Relaxed structures: In0.375Ga0.625As/GaAs0.75Sb0.25 on In0.375Al0.625As(001)

Each layer is strained to the substrate's lattice, and an alloy is one quasirandom cell.

A superlattice of the two layers (As42Ga39In9Sb6), relaxed in r2SCAN:
96
Lattice="8.235 0 0 0 8.235 0 0 0 34.5679" pbc="T T T"
Ga 8.232 4.157 0.586
Ga 4.097 0.043 0.737
Ga 4.124 4.064 0.672
In 0.023 8.205 0.697
As 2.044 4.192 2.011
As 6.195 4.188 2.018
As 2.158 8.159 2.199
As 6.081 8.154 2.159
Ga 6.14 6.128 3.548
In 2.074 2.114 3.604
In 6.162 2.097 3.592
Ga 2.096 6.12 3.557
As 8.233 6.161 4.891
As 4.12 6.059 5.011
As 8.233 2.053 5.124
As 4.121 2.169 5.195
Ga 4.119 4.156 6.587
In 8.233 4.169 6.595
In 0 8.166 6.593
In 4.117 8.19 6.577
As 2.166 4.139 8.072
As 6.068 4.139 8.072
As 2.064 8.224 8.188
As 6.17 8.224 8.188
Ga 2.095 2.1 9.499
Ga 6.138 2.103 9.497
Ga 2.097 6.145 9.495
Ga 6.138 6.142 9.492
As 8.232 2.181 10.832
As 8.233 6.067 10.782
As 4.12 6.169 10.9
As 4.119 2.067 10.954
Ga 0.001 4.16 12.298
Ga 4.115 4.157 12.318
Ga 4.125 8.196 12.298
In 8.221 8.213 12.259
As 2.057 4.212 13.694
As 6.177 4.214 13.689
As 2.145 8.137 13.718
As 6.084 8.142 13.76
In 2.093 2.051 15.174
In 6.142 2.08 15.2
Ga 2.072 6.183 15.183
Ga 6.158 6.159 15.205
As 0.01 6.192 16.583
As 4.103 6.173 16.622
As 0.012 2.036 16.71
As 4.106 2.055 16.808
Ga 0.072 4.127 17.975
Ga 4.034 4.16 18.062
Ga 4.12 8.191 18.104
Ga 8.231 8.22 18.055
As 2.036 8.223 19.448
As 2.022 4.12 19.453
Sb 6.203 4.134 19.51
As 6.2 8.228 19.499
Ga 2.047 2.049 20.849
Ga 1.975 6.176 20.809
Ga 6.185 1.972 20.988
Ga 6.29 6.277 20.973
As 0.052 2.038 22.323
As 4.064 2.037 22.313
Sb 4.076 6.185 22.342
As 0.073 6.192 22.353
Ga 0.113 0.007 23.737
Ga 0.094 4.105 23.72
Ga 4.002 0.094 23.805
Ga 4.018 4.012 23.785
As 2.041 0.016 25.24
Sb 6.189 0.018 25.236
As 2.043 4.097 25.238
Sb 6.186 4.095 25.242
Ga 2.043 2.04 26.637
Ga 2.057 6.191 26.623
Ga 6.191 2.054 26.83
Ga 6.175 6.177 26.799
As 0.057 2.046 28.097
As 4.063 2.039 28.092
As 0.05 6.191 28.107
As 4.064 6.197 28.099
Ga 0.113 4.098 29.44
Ga 4.001 4.113 29.43
Ga 0.034 0.026 29.51
Ga 4.086 0.008 29.533
As 2.044 0.024 30.942
As 6.195 0.039 30.893
As 2.06 4.089 30.915
Sb 6.17 4.095 30.87
Ga 1.997 6.166 32.244
Ga 6.263 6.266 32.288
Ga 6.163 1.99 32.424
Ga 2.068 2.063 32.377
As 0.021 6.125 33.681
As 4.106 2.03 33.841
As 0.009 2.12 33.764
Sb 4.117 6.199 33.751
